Relaxed structures from a DFT study of Co(CO)3(NO) adsorbed on fluorinated monoclinic HfO2(-111), with 18.3 F per nm²

They can include metastable forms and reference structures, such as a clean host or a free molecule. Learned potentials proposed many of the starting structures, and made any amorphous part.

A slab (C3CoF48Hf36NO52), relaxed in r2SCAN+rVV10 with the first 48 atoms held:
141
Lattice="11.8704 0 0 -4.9449 11.0328 0 0 0 32" pbc="T T F"
F 9.338 1.95 5.002
F 3.736 5.632 5
F -1.868 9.308 5
F 0.893 5.012 5.549
F 6.496 1.331 5.55
F 7.156 8.689 5.55
F 2.478 2.905 5.79
F 8.741 6.584 5.793
F 3.136 10.257 5.793
F -0.059 2.375 5.91
F 6.208 6.051 5.912
F 0.603 9.726 5.913
F 7.902 3.656 6.112
F 2.297 7.333 6.113
F -3.308 11.009 6.113
F 10.588 0.273 6.436
F 4.982 3.952 6.436
F -0.624 7.63 6.437
O 4.238 0.622 6.831
Hf 9.644 2.478 6.787
O -1.368 4.301 6.831
Hf 4.039 6.155 6.787
O 4.898 7.978 6.832
Hf -1.566 9.832 6.787
Hf 6.326 0.195 7.047
Hf 0.721 3.875 7.045
Hf 6.986 7.552 7.046
Hf 3.796 2.488 7.232
Hf -1.809 6.166 7.234
Hf 4.457 9.844 7.234
F 8.348 0.873 7.5
F 2.743 4.551 7.499
F -2.862 8.229 7.502
Hf 0.484 0.349 7.714
Hf 6.749 4.027 7.713
Hf 1.143 7.705 7.713
F 1.806 2.053 7.871
O 5.873 2.157 7.941
F 8.072 5.729 7.873
O 0.267 5.835 7.941
F 2.467 9.407 7.875
O 6.533 9.512 7.942
O -0.677 2.062 8.205
O 5.588 5.74 8.205
O -0.017 9.419 8.206
O 8.494 3.226 8.455
O 2.889 6.904 8.455
O -2.716 10.583 8.455
O 3.811 2.913 9.174
O -1.794 6.59 9.171
O 4.471 10.27 9.172
O 6.601 0.202 9.481
O 0.998 3.88 9.481
O 7.26 7.557 9.477
O 0.211 0.252 9.816
O 6.476 3.928 9.816
O 0.872 7.606 9.815
Hf 5.504 1.973 10.092
Hf -0.102 5.65 10.09
Hf 6.162 9.327 10.089
O 4.212 0.42 10.273
Hf -0.292 2.312 10.296
O -1.395 4.097 10.267
Hf 5.973 5.988 10.296
O 4.87 7.774 10.268
Hf 0.369 9.666 10.297
O 9.633 1.684 10.536
Hf 8.53 3.469 10.514
O 4.026 5.361 10.535
Hf 2.925 7.148 10.513
O -1.579 9.039 10.531
Hf -2.68 10.823 10.51
Hf 8.343 0.132 10.719
Hf 2.741 3.808 10.721
Hf -2.868 7.486 10.713
O 1.764 1.85 10.985
O 8.025 5.53 10.986
O 2.421 9.206 10.99
O 7.247 1.903 11.332
O 1.64 5.579 11.335
O -3.968 9.257 11.329
O -1.175 6.544 11.636
O 5.091 10.218 11.64
O 4.434 2.865 11.65
O -0.259 2.557 12.349
O 5.999 6.227 12.353
O 0.396 9.901 12.352
O 2.647 0.034 12.599
O 8.92 3.732 12.608
O 3.313 7.401 12.606
F 0.168 0.052 12.937
O 2.369 3.618 12.865
F 6.44 3.73 12.938
O -3.24 7.301 12.852
F 0.831 7.404 12.938
O 3.027 10.972 12.86
Hf 1.493 1.753 13.076
Hf 7.756 5.437 13.083
Hf 2.152 9.109 13.089
F 5.508 1.206 13.31
F -0.117 4.901 13.307
F 6.154 8.566 13.312
Hf 4.455 3.281 13.591
Hf -1.164 6.962 13.575
Hf 5.105 10.635 13.578
Hf 7.526 1.893 13.776
Hf 1.912 5.577 13.756
Hf -3.692 9.253 13.756
O 9.62 1.473 13.956
Hf -1.407 3.302 14.036
O 4.001 5.147 13.979
Hf 4.854 6.973 14.037
O -1.603 8.831 13.97
Hf -0.748 10.652 14.024
F 3.263 1.8 14.347
F -2.363 5.513 14.38
F 3.912 9.178 14.381
F 0.348 2.13 14.685
F 6.602 5.795 14.691
F 0.997 9.48 14.692
F 8.346 3.373 14.919
F 2.706 7.064 14.905
F -2.899 10.747 14.899
F 5.824 2.841 15
F 0.161 6.553 15.014
F 6.447 10.208 15.009
F 1.706 4.443 15.249
F 8.017 8.107 15.249
F 7.383 0.735 15.261
F 4.518 0.165 15.808
F -1.063 3.863 15.805
F 5.172 7.503 15.819
O 3.614 3.13 16.8
O 10.895 1.207 17.161
N 2.837 2.428 17.292
C 0.112 1.286 17.503
O -2.293 9.622 17.71
C -2.626 10.704 17.849
Co 1.82 1.375 18.019
C 1.641 1.561 19.785
O 1.55 1.693 20.913

A slab (C3CoF48Hf36NO52), relaxed in r2SCAN+rVV10 with the first 48 atoms held:
141
Lattice="11.8704 0 0 -4.9449 11.0328 0 0 0 32" pbc="T T F"
F 9.338 1.95 5.002
F 3.736 5.632 5
F -1.868 9.308 5
F 0.893 5.012 5.549
F 6.496 1.331 5.55
F 7.156 8.689 5.55
F 2.478 2.905 5.79
F 8.741 6.584 5.793
F 3.136 10.257 5.793
F -0.059 2.375 5.91
F 6.208 6.051 5.912
F 0.603 9.726 5.913
F 7.902 3.656 6.112
F 2.297 7.333 6.113
F -3.308 11.009 6.113
F 10.588 0.273 6.436
F 4.982 3.952 6.436
F -0.624 7.63 6.437
O 4.238 0.622 6.831
Hf 9.644 2.478 6.787
O -1.368 4.301 6.831
Hf 4.039 6.155 6.787
O 4.898 7.978 6.832
Hf -1.566 9.832 6.787
Hf 6.326 0.195 7.047
Hf 0.721 3.875 7.045
Hf 6.986 7.552 7.046
Hf 3.796 2.488 7.232
Hf -1.809 6.166 7.234
Hf 4.457 9.844 7.234
F 8.348 0.873 7.5
F 2.743 4.551 7.499
F -2.862 8.229 7.502
Hf 0.484 0.349 7.714
Hf 6.749 4.027 7.713
Hf 1.143 7.705 7.713
F 1.806 2.053 7.871
O 5.873 2.157 7.941
F 8.072 5.729 7.873
O 0.267 5.835 7.941
F 2.467 9.407 7.875
O 6.533 9.512 7.942
O -0.677 2.062 8.205
O 5.588 5.74 8.205
O -0.017 9.419 8.206
O 8.494 3.226 8.455
O 2.889 6.904 8.455
O -2.716 10.583 8.455
O 3.81 2.911 9.172
O -1.792 6.594 9.168
O 4.473 10.265 9.182
O 6.61 0.21 9.499
O 0.998 3.88 9.481
O 7.259 7.558 9.483
O 0.208 0.25 9.819
O 6.481 3.925 9.817
O 0.872 7.609 9.816
Hf 5.488 1.982 10.109
Hf -0.097 5.648 10.087
Hf 6.164 9.329 10.107
O 4.205 0.422 10.261
Hf -0.289 2.315 10.296
O -1.4 4.099 10.255
Hf 5.972 5.987 10.289
O 4.873 7.774 10.285
Hf 0.372 9.677 10.302
O 9.628 1.683 10.538
Hf 8.536 3.474 10.498
O 4.022 5.364 10.512
Hf 2.921 7.142 10.508
O -1.57 9.04 10.546
Hf -2.68 10.824 10.515
Hf 8.36 0.115 10.73
Hf 2.754 3.806 10.729
Hf -2.861 7.484 10.711
O 1.762 1.851 10.98
O 8.025 5.526 10.986
O 2.426 9.203 10.989
O 1.634 5.579 11.336
O -3.958 9.256 11.332
O 7.245 1.902 11.362
O -1.178 6.528 11.632
O 4.449 2.884 11.653
O 5.093 10.205 11.679
O -0.261 2.593 12.338
O 5.985 6.179 12.347
O 0.431 9.987 12.349
O 2.63 0.045 12.613
O 8.883 3.705 12.601
O 3.277 7.366 12.592
O -3.237 7.284 12.846
F 0.164 0.07 12.924
O 2.351 3.628 12.861
F 0.798 7.439 12.919
O 3.049 10.958 12.895
Hf 1.475 1.769 13.066
F 6.423 3.691 13.138
Hf 7.742 5.431 13.082
Hf 2.147 9.104 13.076
F -0.121 4.908 13.318
F 6.203 8.533 13.3
F 5.478 1.322 13.416
Hf 7.616 1.908 13.616
Hf -1.179 6.961 13.569
Hf 5.148 10.623 13.644
Hf 4.381 3.305 13.659
Hf 1.906 5.617 13.733
Hf -3.642 9.254 13.747
O 9.66 1.482 13.881
O -1.544 8.848 13.89
O 3.963 5.205 13.951
Hf 4.856 6.987 14.016
Hf -1.403 3.325 14.053
Hf -0.737 10.698 14.053
F 3.955 9.083 14.285
F 3.181 1.799 14.383
F -2.36 5.479 14.368
F 0.322 2.119 14.685
F 6.619 5.868 14.69
F 1.033 9.532 14.69
F 8.356 3.347 14.901
F 2.646 7.124 14.896
F -2.813 10.686 14.942
F 0.149 6.564 15.009
F 6.608 10.136 14.972
F 7.195 0.989 15.211
F 1.748 4.467 15.234
F 8.161 8.067 15.232
F 5.339 3.119 15.306
F -1.078 3.824 15.842
F 5.141 7.501 15.821
F 4.518 0.14 15.853
O 4.445 10.886 16.103
N 3.771 10.26 16.834
O 0.137 8.614 17.312
C 1.209 8.926 17.531
Co 2.909 9.38 17.888
C 3.583 7.76 18.271
O 4.013 6.737 18.51
C 2.679 10.061 19.522
O 2.556 10.524 20.555

A slab (C3CoF48Hf36NO52), relaxed in r2SCAN+rVV10 with the first 48 atoms held:
141
Lattice="11.8704 0 0 -4.9449 11.0328 0 0 0 32" pbc="T T F"
F 9.338 1.95 5.002
F 3.736 5.632 5
F -1.868 9.308 5
F 0.893 5.012 5.549
F 6.496 1.331 5.55
F 7.156 8.689 5.55
F 2.478 2.905 5.79
F 8.741 6.584 5.793
F 3.136 10.257 5.793
F -0.059 2.375 5.91
F 6.208 6.051 5.912
F 0.603 9.726 5.913
F 7.902 3.656 6.112
F 2.297 7.333 6.113
F -3.308 11.009 6.113
F 10.588 0.273 6.436
F 4.982 3.952 6.436
F -0.624 7.63 6.437
O 4.238 0.622 6.831
Hf 9.644 2.478 6.787
O -1.368 4.301 6.831
Hf 4.039 6.155 6.787
O 4.898 7.978 6.832
Hf -1.566 9.832 6.787
Hf 6.326 0.195 7.047
Hf 0.721 3.875 7.045
Hf 6.986 7.552 7.046
Hf 3.796 2.488 7.232
Hf -1.809 6.166 7.234
Hf 4.457 9.844 7.234
F 8.348 0.873 7.5
F 2.743 4.551 7.499
F -2.862 8.229 7.502
Hf 0.484 0.349 7.714
Hf 6.749 4.027 7.713
Hf 1.143 7.705 7.713
F 1.806 2.053 7.871
O 5.873 2.157 7.941
F 8.072 5.729 7.873
O 0.267 5.835 7.941
F 2.467 9.407 7.875
O 6.533 9.512 7.942
O -0.677 2.062 8.205
O 5.588 5.74 8.205
O -0.017 9.419 8.206
O 8.494 3.226 8.455
O 2.889 6.904 8.455
O -2.716 10.583 8.455
O 3.811 2.912 9.17
O -1.795 6.592 9.172
O 4.472 10.269 9.175
O 6.603 0.202 9.482
O 0.995 3.879 9.476
O 7.261 7.557 9.481
O 0.211 0.251 9.816
O 6.477 3.928 9.816
O 0.871 7.607 9.815
Hf 5.504 1.972 10.089
Hf -0.103 5.649 10.088
Hf 6.164 9.328 10.092
O 4.211 0.42 10.268
Hf -0.293 2.311 10.296
O -1.395 4.096 10.268
Hf 5.974 5.988 10.296
O 4.872 7.775 10.271
Hf 0.368 9.667 10.297
O 9.631 1.684 10.535
Hf 8.53 3.47 10.513
O 4.026 5.361 10.531
Hf 2.925 7.146 10.51
O -1.578 9.039 10.536
Hf -2.68 10.825 10.515
Hf 8.345 0.131 10.722
Hf 2.738 3.808 10.713
Hf -2.868 7.487 10.719
O 1.759 1.852 10.986
O 8.026 5.528 10.99
O 2.423 9.205 10.987
O 7.245 1.902 11.335
O 1.636 5.579 11.33
O -3.964 9.258 11.332
O 4.431 2.866 11.637
O -1.175 6.54 11.64
O 5.095 10.221 11.649
O -0.267 2.547 12.353
O 6.001 6.223 12.352
O 0.401 9.911 12.351
O 2.654 0.055 12.609
O 8.919 3.725 12.606
O 3.309 7.391 12.597
F 0.176 0.049 12.944
O 2.365 3.622 12.852
F 6.436 3.727 12.939
O -3.24 7.295 12.861
F 0.827 7.407 12.935
O 3.028 10.973 12.864
Hf 1.491 1.76 13.084
Hf 7.757 5.431 13.088
Hf 2.153 9.107 13.079
F 5.489 1.222 13.309
F -0.113 4.889 13.31
F 6.168 8.562 13.313
Hf 4.441 3.285 13.576
Hf -1.161 6.958 13.576
Hf 5.113 10.638 13.588
Hf 7.516 1.899 13.76
Hf 1.912 5.575 13.752
Hf -3.685 9.249 13.777
O 9.605 1.471 13.979
Hf -1.412 3.296 14.037
O 4.001 5.154 13.969
Hf 4.856 6.975 14.025
O -1.593 8.829 13.954
Hf -0.747 10.657 14.036
F 3.924 9.157 14.347
F 3.243 1.834 14.381
F -2.354 5.502 14.381
F 0.337 2.119 14.692
F 6.603 5.806 14.692
F 1.006 9.481 14.688
F 8.311 3.388 14.905
F 2.701 7.075 14.89
F -2.869 10.728 14.92
F 5.768 2.873 15.014
F 0.181 6.53 15.007
F 6.464 10.2 15.009
F 1.749 4.431 15.247
F 7.32 0.762 15.251
F 8.04 8.095 15.265
F 4.54 0.18 15.808
F -1.093 3.829 15.819
F 5.165 7.508 15.814
O -0.509 8.521 17.039
O 4.081 10.26 16.958
C 3.303 9.546 17.398
N 0.565 8.506 17.461
O 3.358 5.827 17.642
C 2.88 6.847 17.824
Co 2.086 8.427 18.058
C 2.25 8.697 19.816
O 2.33 8.869 20.94

A slab (C3CoF48Hf36NO52), relaxed in r2SCAN+rVV10 with the first 48 atoms held:
141
Lattice="11.8704 0 0 -4.9449 11.0328 0 0 0 32" pbc="T T F"
F 9.338 1.95 5.002
F 3.736 5.632 5
F -1.868 9.308 5
F 0.893 5.012 5.549
F 6.496 1.331 5.55
F 7.156 8.689 5.55
F 2.478 2.905 5.79
F 8.741 6.584 5.793
F 3.136 10.257 5.793
F -0.059 2.375 5.91
F 6.208 6.051 5.912
F 0.603 9.726 5.913
F 7.902 3.656 6.112
F 2.297 7.333 6.113
F -3.308 11.009 6.113
F 10.588 0.273 6.436
F 4.982 3.952 6.436
F -0.624 7.63 6.437
O 4.238 0.622 6.831
Hf 9.644 2.478 6.787
O -1.368 4.301 6.831
Hf 4.039 6.155 6.787
O 4.898 7.978 6.832
Hf -1.566 9.832 6.787
Hf 6.326 0.195 7.047
Hf 0.721 3.875 7.045
Hf 6.986 7.552 7.046
Hf 3.796 2.488 7.232
Hf -1.809 6.166 7.234
Hf 4.457 9.844 7.234
F 8.348 0.873 7.5
F 2.743 4.551 7.499
F -2.862 8.229 7.502
Hf 0.484 0.349 7.714
Hf 6.749 4.027 7.713
Hf 1.143 7.705 7.713
F 1.806 2.053 7.871
O 5.873 2.157 7.941
F 8.072 5.729 7.873
O 0.267 5.835 7.941
F 2.467 9.407 7.875
O 6.533 9.512 7.942
O -0.677 2.062 8.205
O 5.588 5.74 8.205
O -0.017 9.419 8.206
O 8.494 3.226 8.455
O 2.889 6.904 8.455
O -2.716 10.583 8.455
O 3.811 2.913 9.173
O -1.794 6.59 9.171
O 4.471 10.269 9.172
O 6.601 0.202 9.481
O 0.998 3.88 9.481
O 7.26 7.557 9.477
O 0.211 0.251 9.816
O 6.476 3.928 9.816
O 0.872 7.606 9.815
Hf 5.504 1.973 10.092
Hf -0.102 5.649 10.09
Hf 6.162 9.327 10.089
O 4.212 0.419 10.272
Hf -0.292 2.312 10.296
O -1.395 4.097 10.267
Hf 5.972 5.988 10.296
O 4.87 7.774 10.269
Hf 0.368 9.666 10.297
O 9.632 1.684 10.536
Hf 8.53 3.469 10.514
O 4.025 5.361 10.534
Hf 2.925 7.147 10.513
O -1.58 9.038 10.531
Hf -2.68 10.823 10.51
Hf 8.343 0.132 10.719
Hf 2.74 3.808 10.72
Hf -2.868 7.486 10.713
O 1.763 1.85 10.985
O 8.024 5.529 10.986
O 2.42 9.206 10.99
O 7.246 1.903 11.332
O 1.639 5.579 11.335
O -3.969 9.257 11.33
O 4.434 2.865 11.649
O -1.175 6.543 11.637
O 5.09 10.218 11.64
O -0.26 2.556 12.349
O 5.998 6.224 12.353
O 0.395 9.901 12.353
O 2.649 0.037 12.598
O 8.919 3.732 12.607
O 3.312 7.401 12.606
F 0.167 0.052 12.937
O 2.368 3.618 12.864
F 6.44 3.727 12.942
O -3.241 7.299 12.852
F 0.83 7.404 12.939
O 3.026 10.972 12.861
Hf 1.493 1.753 13.076
Hf 7.755 5.436 13.084
Hf 2.151 9.108 13.089
F 5.506 1.206 13.313
F -0.116 4.9 13.308
F 6.152 8.564 13.308
Hf 4.453 3.282 13.589
Hf -1.165 6.962 13.576
Hf 5.104 10.635 13.578
Hf 7.525 1.892 13.778
Hf 1.911 5.576 13.758
Hf -3.694 9.251 13.754
O 9.618 1.472 13.956
Hf -1.408 3.301 14.035
O 4 5.147 13.979
Hf 4.853 6.973 14.037
O -1.605 8.831 13.969
Hf -0.751 10.652 14.026
F 3.261 1.802 14.351
F -2.364 5.512 14.38
F 3.911 9.178 14.381
F 0.347 2.13 14.685
F 6.601 5.794 14.691
F 0.996 9.482 14.692
F 8.342 3.373 14.919
F 2.705 7.064 14.905
F -2.903 10.748 14.894
F 5.812 2.843 15.005
F 0.161 6.551 15.014
F 6.448 10.202 15.006
F 8.014 8.103 15.246
F 7.377 0.737 15.264
F 1.71 4.441 15.25
F 4.506 0.156 15.814
F -1.065 3.862 15.805
F 5.171 7.503 15.819
O 3.558 3.067 16.856
O 10.822 1.171 17.111
N 2.767 2.365 17.325
C 0.033 1.235 17.472
O -2.364 9.563 17.691
C -2.708 10.641 17.838
Co 1.731 1.309 18.02
C 1.514 1.475 19.783
O 1.392 1.593 20.91
